Relaxed surfaces of Ba3CoTa2O9 (P-3m1)

Miller indices refer to the conventional cell with roughly a = 5.8 Å, c = 7.1 Å. A slab's termination, or an adsorbate's site, needn't be the most stable one. Unless it was free, the lattice is the bulk crystal's, which may come from another functional.

A (0001) slab (12 Ba, 4 Co, 36 O and 8 Ta atoms), relaxed in r2SCAN+U:
60
Lattice="5.7806 0 0 0 10.0122 0 0 0 30.0404" pbc="T T F"
Co 5.769 0.014 8.455
O 1.489 0.897 9.069
O 4.246 0.856 9.065
Ba 5.766 3.531 9.06
O 0.011 8.286 9.081
O 2.907 3.295 9.22
Ba 2.89 8.144 9.159
O 1.387 5.876 9.26
O 4.375 5.892 9.254
Ta 2.881 1.721 10.151
Ta 5.776 6.662 10.193
O 1.419 2.493 11.419
O 4.36 2.477 11.415
Ba 2.885 5.007 11.384
O 5.767 5.015 11.475
O 1.444 7.57 11.479
O 4.332 7.584 11.476
O 2.879 10 11.451
Ba 5.775 0.008 11.637
Ta 5.775 3.343 12.703
Ta 2.885 8.362 12.715
O 4.371 4.125 13.747
O 5.777 1.734 13.775
O 1.392 4.134 13.752
O 2.89 6.74 13.763
O 1.495 9.173 13.805
O 4.277 9.177 13.804
Ba 2.885 1.676 13.874
Ba 5.776 6.68 13.882
Co 2.888 5.008 14.976
Co 5.777 0.001 15.074
Ba 5.776 3.334 16.182
O 4.385 5.849 16.247
Ba 2.887 8.341 16.177
O 1.481 0.885 16.302
O 4.281 0.874 16.305
O 2.895 3.278 16.28
O 1.391 5.845 16.255
O 0.002 8.281 16.288
Ta 2.884 1.666 17.349
Ta 5.777 6.661 17.337
Ba 2.887 5.002 18.421
O 2.873 -0.001 18.581
O 1.47 2.539 18.63
O 4.313 2.518 18.633
O 5.765 5.025 18.601
O 1.439 7.445 18.577
O 4.335 7.454 18.571
Ba 5.772 0.002 18.664
Ta 5.774 3.287 19.9
Ta 2.885 8.359 19.86
O 0.026 1.712 20.828
O 1.488 9.128 20.8
O 4.282 9.143 20.792
Ba 0 6.875 20.895
Ba 2.876 1.477 20.996
O 4.383 4.107 20.987
O 1.357 4.156 20.986
O 2.901 6.734 20.966
Co 2.883 4.992 21.591

A (0001) slab (12 Ba, 4 Co, 36 O and 8 Ta atoms), relaxed in r2SCAN+U:
60
Lattice="5.7806 0 0 0 10.0122 0 0 0 30.0404" pbc="T T F"
Co 5.763 0.018 8.565
O 4.218 0.847 9.049
Ba 5.763 3.525 9.024
O 1.469 0.9 9.079
Ba 2.882 8.153 9.137
O 0.045 8.294 9.096
O 2.916 3.291 9.224
O 4.378 5.905 9.247
O 1.39 5.869 9.257
Ta 2.876 1.726 10.164
Ta 0.001 6.653 10.195
O 1.42 2.486 11.427
O 4.358 2.463 11.41
Ba 2.886 5.013 11.386
O 2.877 9.989 11.445
O 5.764 5.004 11.462
O 1.451 7.558 11.484
O 4.335 7.575 11.474
Ba 5.773 10.011 11.634
Ta 5.772 3.34 12.702
Ta 2.887 8.355 12.714
O 1.384 4.134 13.75
O 4.362 4.12 13.738
O 5.777 1.731 13.775
O 2.891 6.734 13.762
O 1.497 9.169 13.802
O 4.276 9.171 13.807
Ba 2.885 1.67 13.878
Ba 5.779 6.682 13.884
Co 2.886 5.003 14.975
Co 5.777 0.005 15.079
Ba 5.777 3.34 16.176
O 4.388 5.85 16.247
Ba 2.887 8.34 16.171
O 1.486 0.892 16.3
O 4.286 0.877 16.305
O 2.895 3.282 16.276
O 1.388 5.85 16.259
O 0.002 8.286 16.289
Ta 5.775 6.667 17.343
Ta 2.89 1.666 17.351
Ba 2.889 5.008 18.414
O 2.862 0.014 18.584
O 4.33 2.513 18.627
O 1.478 2.559 18.629
O 5.755 5.039 18.616
O 1.438 7.449 18.579
O 4.335 7.463 18.576
Ba 5.778 10.006 18.663
Ta 5.78 3.279 19.885
Ta 2.884 8.366 19.864
O 0.061 1.719 20.829
O 1.482 9.123 20.804
O 4.28 9.163 20.786
Ba 0.006 6.864 20.929
Ba 2.895 1.48 21.029
O 4.351 4.058 20.978
O 1.325 4.21 20.993
O 2.912 6.741 20.969
Co 2.884 4.977 21.48

A (0001) slab (12 Ba, 4 Co, 36 O and 8 Ta atoms), relaxed in r2SCAN+U:
60
Lattice="5.7806 0 0 0 10.0122 0 0 0 30.0404" pbc="T T F"
Co 5.761 0.033 7.303
O 4.159 0.746 7.82
O 1.426 1.009 7.829
Ba 5.758 3.531 7.793
Ba 2.89 8.144 7.899
O 0.063 8.292 7.868
O 3.022 3.286 7.99
O 1.381 5.847 8.03
O 4.369 5.924 8.007
Ta 2.877 1.723 8.929
Ta 0.001 6.655 8.959
O 4.383 2.433 10.185
O 1.449 2.507 10.192
Ba 2.89 5.01 10.155
O 5.753 5.002 10.232
O 4.327 7.582 10.237
O 2.847 9.99 10.207
O 1.449 7.545 10.256
Ba 5.77 10.008 10.409
Ta 5.776 3.339 11.466
Ta 2.882 8.356 11.48
O 0.008 1.731 12.545
O 1.39 4.134 12.515
O 4.37 4.118 12.505
O 2.891 6.738 12.536
Ba 2.887 1.671 12.645
Ba 5.775 6.678 12.645
O 1.494 9.17 12.573
O 4.276 9.177 12.562
Co 2.887 5.007 13.741
Co 5.778 0.003 13.844
Ba 0 3.34 14.942
Ba 2.889 8.346 14.942
O 2.909 3.277 15.043
O 1.38 5.837 15.02
O 4.381 5.864 15.012
O 0.011 8.286 15.048
O 1.474 0.903 15.09
O 4.274 0.867 15.069
Ta 2.892 1.668 16.124
Ta 5.778 6.669 16.107
Ba 2.89 5.017 17.165
O 1.451 7.437 17.336
O 4.35 7.489 17.333
O 2.861 0.014 17.359
O 4.36 2.491 17.387
O 1.508 2.598 17.416
O 5.728 5.037 17.379
Ba 0.003 10.007 17.434
Ta 2.895 8.354 18.63
Ta 5.773 3.286 18.653
O 0.155 1.735 19.605
O 1.474 9.081 19.569
O 4.264 9.186 19.563
O 4.286 3.956 19.744
O 2.964 6.721 19.713
Ba 0.001 6.88 19.707
Ba 2.89 1.46 19.805
O 1.206 4.333 19.788
Co 2.857 4.945 20.243

A (0001) slab with OH added as an adsorbate (12 Ba, 4 Co, 1 H, 37 O and 8 Ta atoms, net moment 3 μB), relaxed in r2SCAN+U with the first 19 atoms held:
62
Lattice="5.7806 0 0 0 10.0122 0 0 0 30.0404" pbc="T T F"
Co 5.761 0.033 7.303
O 4.159 0.746 7.82
O 1.426 1.009 7.829
Ba 5.758 3.531 7.793
Ba 2.89 8.144 7.899
O 0.063 8.292 7.868
O 3.022 3.286 7.99
O 1.381 5.847 8.03
O 4.369 5.924 8.007
Ta 2.877 1.723 8.929
Ta 0.001 6.655 8.959
O 4.383 2.433 10.185
O 1.449 2.507 10.192
Ba 2.89 5.01 10.155
O 5.753 5.002 10.232
O 4.327 7.582 10.237
O 2.847 9.99 10.207
O 1.449 7.545 10.256
Ba 5.77 10.008 10.409
Ta 5.776 3.341 11.468
Ta 2.881 8.356 11.481
O 1.384 4.143 12.518
O 4.364 4.108 12.507
O 2.905 6.741 12.539
O 0.017 1.734 12.55
Ba 2.886 1.67 12.64
Ba 5.777 6.681 12.649
O 1.486 9.164 12.565
O 4.267 9.193 12.562
Co 5.776 0.003 13.842
Co 2.886 5.014 13.759
Ba 5.773 3.354 14.941
Ba 2.894 8.337 14.935
O 4.402 5.829 15.023
O 1.395 5.861 15.019
O 5.777 8.287 15.028
O 1.496 0.86 15.078
O 4.289 0.899 15.099
O 2.867 3.276 15.055
Ta 2.868 1.673 16.119
Ta 0.003 6.685 16.109
Ba 2.89 5.023 17.224
O 1.437 7.489 17.32
O 4.326 7.497 17.282
O 2.908 0.017 17.38
O 1.397 2.507 17.383
O 4.302 2.569 17.417
O 0.029 5.055 17.393
Ba 5.778 0.006 17.454
Ta 5.735 3.337 18.631
Ta 2.9 8.359 18.598
O 2.945 6.631 19.604
O 1.514 9.132 19.558
O 4.285 9.098 19.581
O 5.705 1.823 19.665
O 1.531 4.045 19.682
O 4.308 4.279 19.668
Ba 2.874 1.486 19.801
Ba 0.03 6.905 19.831
Co 2.782 5.058 20.412
O 1.621 5.71 21.701
H 1.108 4.948 21.999

A (0001) slab with OH added as an adsorbate (12 Ba, 4 Co, 1 H, 37 O and 8 Ta atoms, net moment 1 μB), relaxed in r2SCAN+U with the first 19 atoms held:
62
Lattice="5.7806 0 0 0 10.0122 0 0 0 30.0404" pbc="T T F"
Co 5.761 0.033 7.303
O 4.159 0.746 7.82
O 1.426 1.009 7.829
Ba 5.758 3.531 7.793
Ba 2.89 8.144 7.899
O 0.063 8.292 7.868
O 3.022 3.286 7.99
O 1.381 5.847 8.03
O 4.369 5.924 8.007
Ta 2.877 1.723 8.929
Ta 0.001 6.655 8.959
O 4.383 2.433 10.185
O 1.449 2.507 10.192
Ba 2.89 5.01 10.155
O 5.753 5.002 10.232
O 4.327 7.582 10.237
O 2.847 9.99 10.207
O 1.449 7.545 10.256
Ba 5.77 10.008 10.409
Ta 5.775 3.34 11.466
Ta 2.881 8.356 11.479
O 0.015 1.733 12.549
O 1.383 4.142 12.518
O 4.363 4.109 12.502
O 2.897 6.741 12.54
Ba 2.884 1.672 12.64
Ba 5.776 6.679 12.648
O 1.487 9.166 12.563
O 4.266 9.192 12.564
Co 0.002 0.001 13.84
Co 2.886 5.008 13.754
Ba 5.777 3.352 14.935
Ba 2.888 8.337 14.933
O 2.879 3.272 15.047
O 1.39 5.844 15.031
O 4.398 5.837 15.009
O 0 8.28 15.018
O 1.507 0.863 15.075
O 4.308 0.897 15.106
Ta 2.891 1.666 16.118
Ta 5.777 6.681 16.107
Ba 2.886 5.026 17.206
O 1.424 7.492 17.316
O 4.325 7.512 17.27
O 2.893 0.035 17.384
O 1.384 2.525 17.374
O 4.261 2.575 17.442
O 5.74 5.058 17.403
Ba 0.015 9.996 17.45
Ta 0.012 3.305 18.631
Ta 2.922 8.339 18.606
O 2.954 6.624 19.539
O 5.714 1.776 19.636
O 1.479 4.117 19.63
O 1.533 9.091 19.586
O 4.315 9.092 19.569
Ba 2.925 1.454 19.795
O 4.387 4.218 19.82
Ba 0.06 6.866 19.828
Co 2.896 4.997 20.471
O 2.171 5.607 22.042
H 2.031 4.994 22.769

A (0001) slab with OH added as an adsorbate (12 Ba, 4 Co, 1 H, 37 O and 8 Ta atoms, net moment 1 μB), relaxed in r2SCAN+U with the first 19 atoms held:
62
Lattice="5.7806 0 0 0 10.0122 0 0 0 30.0404" pbc="T T F"
Co 5.761 0.033 7.303
O 4.159 0.746 7.82
O 1.426 1.009 7.829
Ba 5.758 3.531 7.793
Ba 2.89 8.144 7.899
O 0.063 8.292 7.868
O 3.022 3.286 7.99
O 1.381 5.847 8.03
O 4.369 5.924 8.007
Ta 2.877 1.723 8.929
Ta 0.001 6.655 8.959
O 4.383 2.433 10.185
O 1.449 2.507 10.192
Ba 2.89 5.01 10.155
O 5.753 5.002 10.232
O 4.327 7.582 10.237
O 2.847 9.99 10.207
O 1.449 7.545 10.256
Ba 5.77 10.008 10.409
Ta 5.775 3.34 11.466
Ta 2.881 8.356 11.479
O 0.014 1.733 12.55
O 1.384 4.141 12.518
O 4.363 4.109 12.503
O 2.897 6.741 12.54
Ba 2.885 1.671 12.641
Ba 5.775 6.678 12.648
O 1.487 9.167 12.563
O 4.266 9.192 12.564
Co 0.004 0 13.841
Co 2.886 5.008 13.755
Ba 5.777 3.353 14.936
Ba 2.889 8.334 14.935
O 2.881 3.271 15.049
O 1.392 5.843 15.034
O 4.399 5.839 15.006
O 0.003 8.28 15.02
O 1.511 0.86 15.073
O 4.311 0.896 15.109
Ta 2.893 1.665 16.12
Ta 5.777 6.68 16.108
Ba 2.887 5.027 17.21
O 1.421 7.489 17.323
O 4.32 7.509 17.267
O 2.894 0.034 17.386
O 1.371 2.517 17.366
O 5.732 5.055 17.402
O 4.251 2.576 17.451
Ba 0.017 9.994 17.452
Ta 0.015 3.302 18.627
Ta 2.925 8.337 18.608
O 2.952 6.626 19.544
O 5.705 1.779 19.64
O 1.494 4.11 19.61
O 1.54 9.095 19.591
O 4.321 9.09 19.568
Ba 2.93 1.449 19.8
O 4.398 4.229 19.829
Ba 0.07 6.869 19.837
Co 2.902 4.993 20.47
O 2.122 5.598 22.022
H 1.889 4.954 22.696

A (0001) slab with O added as an adsorbate (12 Ba, 4 Co, 37 O and 8 Ta atoms), relaxed in r2SCAN+U with the first 19 atoms held:
61
Lattice="5.7806 0 0 0 10.0122 0 0 0 30.0404" pbc="T T F"
Co 5.761 0.033 7.303
O 4.159 0.746 7.82
O 1.426 1.009 7.829
Ba 5.758 3.531 7.793
Ba 2.89 8.144 7.899
O 0.063 8.292 7.868
O 3.022 3.286 7.99
O 1.381 5.847 8.03
O 4.369 5.924 8.007
Ta 2.877 1.723 8.929
Ta 0.001 6.655 8.959
O 4.383 2.433 10.185
O 1.449 2.507 10.192
Ba 2.89 5.01 10.155
O 5.753 5.002 10.232
O 4.327 7.582 10.237
O 2.847 9.99 10.207
O 1.449 7.545 10.256
Ba 5.77 10.008 10.409
Ta 5.779 3.339 11.466
Ta 2.884 8.355 11.478
O 1.391 4.139 12.511
O 4.367 4.105 12.51
O 2.91 6.738 12.534
O 0.024 1.731 12.551
Ba 2.891 1.668 12.642
O 1.494 9.164 12.575
O 4.274 9.193 12.551
Ba 5.777 6.679 12.652
Co 2.888 5.006 13.752
Co 5.775 10.008 13.84
Ba 0.008 3.35 14.937
Ba 2.894 8.32 14.938
O 4.399 5.818 15.03
O 1.388 5.863 14.989
O 5.735 8.278 15.023
O 1.483 0.863 15.119
O 4.282 0.874 15.068
O 2.869 3.26 15.058
Ta 2.897 1.649 16.121
Ta 0.007 6.675 16.108
Ba 2.909 5.02 17.21
O 1.462 7.542 17.235
O 4.355 7.441 17.346
O 2.933 0.024 17.396
O 4.412 2.538 17.351
O 0.11 5.04 17.378
O 1.51 2.517 17.467
Ba 5.762 9.98 17.462
Ta 0.013 3.294 18.61
Ta 2.834 8.331 18.612
O 4.352 4.253 19.535
O 2.672 6.608 19.537
O 1.458 9.14 19.544
O 4.235 9.034 19.618
O 5.725 1.804 19.668
Ba 2.91 1.441 19.849
O 1.526 4.128 19.793
Ba 5.685 6.841 19.881
Co 2.923 5.018 20.474
O 3.737 5.585 21.762

A (0001) slab with O added as an adsorbate (12 Ba, 4 Co, 37 O and 8 Ta atoms), relaxed in r2SCAN+U with the first 19 atoms held:
61
Lattice="5.7806 0 0 0 10.0122 0 0 0 30.0404" pbc="T T F"
Co 5.761 0.033 7.303
O 4.159 0.746 7.82
O 1.426 1.009 7.829
Ba 5.758 3.531 7.793
Ba 2.89 8.144 7.899
O 0.063 8.292 7.868
O 3.022 3.286 7.99
O 1.381 5.847 8.03
O 4.369 5.924 8.007
Ta 2.877 1.723 8.929
Ta 0.001 6.655 8.959
O 4.383 2.433 10.185
O 1.449 2.507 10.192
Ba 2.89 5.01 10.155
O 5.753 5.002 10.232
O 4.327 7.582 10.237
O 2.847 9.99 10.207
O 1.449 7.545 10.256
Ba 5.77 10.008 10.409
Ta 5.78 3.341 11.465
Ta 2.882 8.356 11.478
O 0.014 1.734 12.549
O 1.393 4.138 12.511
O 4.37 4.112 12.508
O 2.902 6.742 12.539
O 4.275 9.193 12.546
Ba 2.896 1.675 12.635
Ba 5.773 6.677 12.65
O 1.491 9.167 12.573
Co 2.885 5.01 13.755
Co 5.766 10.007 13.832
Ba 0.002 3.352 14.931
Ba 2.873 8.326 14.933
O 2.887 3.265 15.045
O 1.376 5.849 15.002
O 4.385 5.833 15.032
O 5.749 8.283 15.022
O 1.472 0.875 15.118
O 4.272 0.867 15.066
Ta 2.887 1.662 16.115
Ta 5.776 6.681 16.11
Ba 2.889 5.026 17.208
O 1.459 7.533 17.238
O 4.426 2.516 17.348
O 4.353 7.469 17.34
O 2.903 0.032 17.393
O 1.523 2.565 17.441
O 0.066 5.059 17.402
Ba 5.755 9.993 17.443
Ta 5.777 3.302 18.612
Ta 2.839 8.351 18.604
O 2.721 6.613 19.519
O 0.068 1.795 19.645
O 4.276 4.114 19.563
O 1.448 9.11 19.556
O 4.225 9.074 19.609
Ba 2.862 1.467 19.837
O 1.475 4.2 19.793
Ba 5.694 6.865 19.859
Co 2.918 5.033 20.464
O 3.786 5.585 21.726

A (0001) slab with O added as an adsorbate (12 Ba, 4 Co, 37 O and 8 Ta atoms, net moment 2 μB), relaxed in r2SCAN+U with the first 19 atoms held:
61
Lattice="5.7806 0 0 0 10.0122 0 0 0 30.0404" pbc="T T F"
Co 5.761 0.033 7.303
O 4.159 0.746 7.82
O 1.426 1.009 7.829
Ba 5.758 3.531 7.793
Ba 2.89 8.144 7.899
O 0.063 8.292 7.868
O 3.022 3.286 7.99
O 1.381 5.847 8.03
O 4.369 5.924 8.007
Ta 2.877 1.723 8.929
Ta 0.001 6.655 8.959
O 4.383 2.433 10.185
O 1.449 2.507 10.192
Ba 2.89 5.01 10.155
O 5.753 5.002 10.232
O 4.327 7.582 10.237
O 2.847 9.99 10.207
O 1.449 7.545 10.256
Ba 5.77 10.008 10.409
Ta 5.777 3.34 11.466
Ta 2.882 8.356 11.479
O 0.018 1.733 12.547
O 1.388 4.141 12.515
O 4.368 4.111 12.507
O 2.902 6.74 12.535
Ba 2.887 1.671 12.641
Ba 5.777 6.681 12.647
O 1.491 9.165 12.571
O 4.272 9.188 12.56
Co 2.889 5.014 13.75
Co 0.001 0.003 13.844
Ba 0.005 3.354 14.935
Ba 2.894 8.341 14.936
O 2.886 3.278 15.047
O 1.396 5.866 15.011
O 4.397 5.854 15.013
O 5.775 8.295 15.043
O 1.496 0.878 15.09
O 4.293 0.886 15.078
Ta 2.898 1.673 16.118
Ta 0.006 6.678 16.107
Ba 2.899 5.027 17.203
O 1.446 7.483 17.322
O 4.349 7.473 17.332
Ba 0.008 0 17.447
O 2.905 0.017 17.373
O 1.465 2.535 17.409
O 4.339 2.539 17.386
O 0.012 5.038 17.354
Ta 0.011 3.307 18.616
Ta 2.896 8.369 18.603
O 5.758 1.787 19.632
O 4.344 4.209 19.639
O 2.888 6.661 19.621
O 1.506 9.118 19.574
O 4.287 9.109 19.582
O 1.425 4.207 19.677
Ba 0.002 6.899 19.812
Ba 2.925 1.47 19.873
Co 2.897 5.005 20.431
O 2.944 5.083 22.113

A (0001) slab with O2H added as an adsorbate (12 Ba, 4 Co, 1 H, 38 O and 8 Ta atoms, net moment 1 μB), relaxed in r2SCAN+U with the first 19 atoms held:
63
Lattice="5.7806 0 0 0 10.0122 0 0 0 30.0404" pbc="T T F"
Co 5.761 0.033 7.303
O 4.159 0.746 7.82
O 1.426 1.009 7.829
Ba 5.758 3.531 7.793
Ba 2.89 8.144 7.899
O 0.063 8.292 7.868
O 3.022 3.286 7.99
O 1.381 5.847 8.03
O 4.369 5.924 8.007
Ta 2.877 1.723 8.929
Ta 0.001 6.655 8.959
O 4.383 2.433 10.185
O 1.449 2.507 10.192
Ba 2.89 5.01 10.155
O 5.753 5.002 10.232
O 4.327 7.582 10.237
O 2.847 9.99 10.207
O 1.449 7.545 10.256
Ba 5.77 10.008 10.409
Ta 5.777 3.34 11.467
Ta 2.882 8.355 11.48
O 0.014 1.732 12.547
O 1.389 4.138 12.515
O 4.369 4.112 12.508
O 2.899 6.74 12.537
Ba 2.887 1.67 12.641
Ba 5.776 6.679 12.649
O 1.493 9.168 12.572
O 4.273 9.185 12.559
Co 5.774 0 13.844
Co 2.886 5.009 13.754
Ba 0 3.349 14.938
Ba 2.889 8.335 14.939
O 1.385 5.849 15.01
O 4.388 5.848 15.021
O 5.775 8.286 15.035
O 1.478 0.888 15.094
O 4.278 0.872 15.074
O 2.896 3.274 15.05
Ta 2.886 1.664 16.119
Ta 0 6.674 16.109
Ba 2.891 5.023 17.205
O 1.456 7.48 17.298
O 4.352 7.482 17.327
O 2.883 0.023 17.374
O 4.374 2.511 17.384
O 1.498 2.57 17.421
O 0.009 5.043 17.377
Ba 5.773 10 17.447
Ta 5.766 3.298 18.625
Ta 2.873 8.345 18.612
O 0.092 1.776 19.634
O 4.288 4.097 19.643
O 2.878 6.652 19.617
O 1.476 9.098 19.567
O 4.255 9.125 19.577
Ba 2.876 1.452 19.822
O 1.354 4.258 19.763
Ba 5.745 6.888 19.804
Co 2.868 4.978 20.441
O 3.231 5.135 22.241
O 4.439 5.939 22.35
H 4.916 5.435 23.024

A (0001) slab with O2H added as an adsorbate (12 Ba, 4 Co, 1 H, 38 O and 8 Ta atoms, net moment 1 μB), relaxed in r2SCAN+U with the first 19 atoms held:
63
Lattice="5.7806 0 0 0 10.0122 0 0 0 30.0404" pbc="T T F"
Co 5.761 0.033 7.303
O 4.159 0.746 7.82
O 1.426 1.009 7.829
Ba 5.758 3.531 7.793
Ba 2.89 8.144 7.899
O 0.063 8.292 7.868
O 3.022 3.286 7.99
O 1.381 5.847 8.03
O 4.369 5.924 8.007
Ta 2.877 1.723 8.929
Ta 0.001 6.655 8.959
O 4.383 2.433 10.185
O 1.449 2.507 10.192
Ba 2.89 5.01 10.155
O 5.753 5.002 10.232
O 4.327 7.582 10.237
O 2.847 9.99 10.207
O 1.449 7.545 10.256
Ba 5.77 10.008 10.409
Ta 5.767 3.332 11.467
Ta 2.885 8.344 11.478
O 0.011 1.731 12.533
O 1.392 4.127 12.508
O 4.336 4.102 12.512
O 2.909 6.729 12.506
Ba 2.87 1.636 12.626
Ba 5.769 6.638 12.629
O 1.488 9.143 12.568
O 4.303 9.171 12.575
Co 2.864 4.927 13.735
Co 5.757 9.922 13.816
Ba 5.749 3.214 14.918
Ba 2.868 8.199 14.906
O 1.423 0.711 15.043
O 4.255 0.73 15.045
O 2.83 3.106 15.042
O 1.392 5.703 14.956
O 4.355 5.68 14.982
O 5.718 8.12 15.011
Ta 2.85 1.5 16.08
Ta 5.754 6.515 16.069
Ba 2.867 4.851 17.156
O 1.414 7.336 17.236
O 0.02 4.857 17.325
O 4.327 7.268 17.313
O 2.868 9.847 17.327
O 1.43 2.34 17.389
O 4.308 2.359 17.353
Ba 5.726 9.835 17.39
Ta 5.766 3.131 18.597
Ta 2.814 8.185 18.567
O 1.439 8.973 19.513
O 5.71 1.607 19.605
O 4.337 4.022 19.613
O 2.681 6.48 19.552
O 4.218 8.899 19.553
O 1.466 3.962 19.684
Ba 2.882 1.309 19.759
Ba 5.7 6.71 19.774
Co 2.901 4.852 20.364
O 3.78 5.232 21.898
O 2.803 6.067 22.577
H 2.521 5.469 23.283

A (0001) slab with O2H added as an adsorbate (12 Ba, 4 Co, 1 H, 38 O and 8 Ta atoms, net moment 1 μB), relaxed in r2SCAN+U with the first 19 atoms held:
63
Lattice="5.7806 0 0 0 10.0122 0 0 0 30.0404" pbc="T T F"
Co 5.761 0.033 7.303
O 4.159 0.746 7.82
O 1.426 1.009 7.829
Ba 5.758 3.531 7.793
Ba 2.89 8.144 7.899
O 0.063 8.292 7.868
O 3.022 3.286 7.99
O 1.381 5.847 8.03
O 4.369 5.924 8.007
Ta 2.877 1.723 8.929
Ta 0.001 6.655 8.959
O 4.383 2.433 10.185
O 1.449 2.507 10.192
Ba 2.89 5.01 10.155
O 5.753 5.002 10.232
O 4.327 7.582 10.237
O 2.847 9.99 10.207
O 1.449 7.545 10.256
Ba 5.77 10.008 10.409
Ta 5.778 3.342 11.468
Ta 2.889 8.349 11.472
O 0.011 1.743 12.527
O 1.406 4.145 12.507
O 4.334 4.138 12.526
O 2.929 6.705 12.53
O 4.284 9.175 12.538
Ba 0.001 6.685 12.64
O 1.501 9.153 12.556
Ba 2.894 1.652 12.661
Co 2.885 5.014 13.811
Co 0.026 9.988 13.848
O 1.562 5.771 14.859
O 4.47 5.764 14.943
Ba 2.915 8.36 14.93
O 1.534 0.852 15.032
O 4.321 0.852 15.022
Ba 0.033 3.278 14.975
O 2.923 3.271 14.972
O 0.04 8.19 14.953
Ta 2.938 1.644 16.116
Ta 0.013 6.651 16.136
O 1.528 7.461 17.144
O 0.158 4.967 17.229
O 4.368 2.501 17.31
Ba 2.952 4.95 17.268
O 4.425 7.39 17.265
O 2.944 9.995 17.3
O 1.517 2.47 17.353
Ba 0.013 10.008 17.437
Ta 2.849 8.294 18.6
Ta 0.096 3.313 18.674
O 4.457 4.244 19.521
O 2.728 6.634 19.511
O 4.28 9.023 19.529
O 1.486 9.123 19.507
O 5.72 1.718 19.561
O 1.546 4.027 19.71
Ba 2.979 1.478 19.75
Ba 5.717 6.85 20.041
Co 2.992 5.005 20.555
O 3.941 5.889 21.95
O 5.166 5.171 22.374
H 5.154 5.374 23.316

A (0001) slab with O2H added as an adsorbate (12 Ba, 4 Co, 1 H, 38 O and 8 Ta atoms, net moment 1 μB), relaxed in r2SCAN+U with the first 19 atoms held:
63
Lattice="5.7806 0 0 0 10.0122 0 0 0 30.0404" pbc="T T F"
Co 5.761 0.033 7.303
O 4.159 0.746 7.82
O 1.426 1.009 7.829
Ba 5.758 3.531 7.793
Ba 2.89 8.144 7.899
O 0.063 8.292 7.868
O 3.022 3.286 7.99
O 1.381 5.847 8.03
O 4.369 5.924 8.007
Ta 2.877 1.723 8.929
Ta 0.001 6.655 8.959
O 4.383 2.433 10.185
O 1.449 2.507 10.192
Ba 2.89 5.01 10.155
O 5.753 5.002 10.232
O 4.327 7.582 10.237
O 2.847 9.99 10.207
O 1.449 7.545 10.256
Ba 5.77 10.008 10.409
Ta 5.777 3.34 11.465
Ta 2.882 8.355 11.479
O 0.016 1.732 12.548
O 1.387 4.14 12.515
O 4.368 4.11 12.508
O 2.903 6.74 12.537
Ba 2.887 1.671 12.64
Ba 5.776 6.679 12.645
O 1.491 9.165 12.572
O 4.271 9.189 12.559
Co 5.774 0.002 13.84
Co 2.885 5.009 13.751
Ba 5.778 3.349 14.935
Ba 2.889 8.337 14.936
O 4.392 5.838 15.023
O 1.391 5.859 15.008
O 5.763 8.286 15.034
O 1.484 0.875 15.093
O 4.285 0.882 15.081
O 2.882 3.273 15.051
Ta 2.882 1.664 16.12
Ta 0.001 6.675 16.104
Ba 2.892 5.022 17.204
O 1.448 7.501 17.294
O 4.347 7.467 17.333
O 2.903 0.023 17.381
O 1.483 2.539 17.423
O 4.357 2.542 17.388
O 0.043 5.044 17.376
Ba 5.767 9.999 17.447
Ta 5.765 3.298 18.626
Ta 2.866 8.346 18.615
O 0.005 1.77 19.629
O 4.354 4.194 19.648
O 2.813 6.647 19.607
O 1.484 9.126 19.568
O 4.258 9.088 19.596
O 1.436 4.163 19.749
Ba 2.876 1.458 19.815
Ba 5.745 6.86 19.775
Co 2.874 4.989 20.455
O 3.2 5.251 22.246
O 4.388 6.084 22.352
H 4.073 6.747 22.978

A (0001) slab with O2H added as an adsorbate (12 Ba, 4 Co, 1 H, 38 O and 8 Ta atoms, net moment 3 μB), relaxed in r2SCAN+U with the first 19 atoms held:
63
Lattice="5.7806 0 0 0 10.0122 0 0 0 30.0404" pbc="T T F"
Co 5.761 0.033 7.303
O 4.159 0.746 7.82
O 1.426 1.009 7.829
Ba 5.758 3.531 7.793
Ba 2.89 8.144 7.899
O 0.063 8.292 7.868
O 3.022 3.286 7.99
O 1.381 5.847 8.03
O 4.369 5.924 8.007
Ta 2.877 1.723 8.929
Ta 0.001 6.655 8.959
O 4.383 2.433 10.185
O 1.449 2.507 10.192
Ba 2.89 5.01 10.155
O 5.753 5.002 10.232
O 4.327 7.582 10.237
O 2.847 9.99 10.207
O 1.449 7.545 10.256
Ba 5.77 10.008 10.409
Ta 5.776 3.338 11.467
Ta 2.881 8.356 11.479
O 0.014 1.731 12.55
O 1.388 4.135 12.517
O 4.367 4.109 12.508
O 2.897 6.74 12.532
Ba 2.884 1.668 12.643
Ba 5.773 6.68 12.64
O 1.491 9.167 12.572
O 4.271 9.188 12.56
Co 2.883 5.013 13.748
Co 5.776 -0.001 13.845
Ba 5.777 3.347 14.943
Ba 2.881 8.333 14.936
O 1.38 5.857 14.998
O 4.381 5.855 14.996
O 5.76 8.293 15.037
O 1.489 0.877 15.099
O 4.282 0.874 15.089
O 2.889 3.268 15.062
Ta 2.893 1.667 16.127
Ta 5.772 6.671 16.093
Ba 2.885 5.015 17.217
O 5.769 5.026 17.33
O 1.434 7.477 17.299
O 4.33 7.457 17.329
O 1.449 2.533 17.416
O 4.339 2.51 17.416
O 2.882 10.006 17.387
Ba 5.772 10.008 17.463
Ta 0.022 3.336 18.639
Ta 2.873 8.34 18.605
O 4.334 4.216 19.645
O 1.495 4.261 19.617
O 2.828 6.606 19.626
O 1.49 9.087 19.58
O 4.259 9.101 19.58
O 0.028 1.825 19.671
Ba 2.906 1.477 19.799
Ba 5.754 6.848 19.751
Co 2.961 5.029 20.452
O 3.73 5.355 22.018
O 5.171 5.582 22.213
H 5.141 6.019 23.074
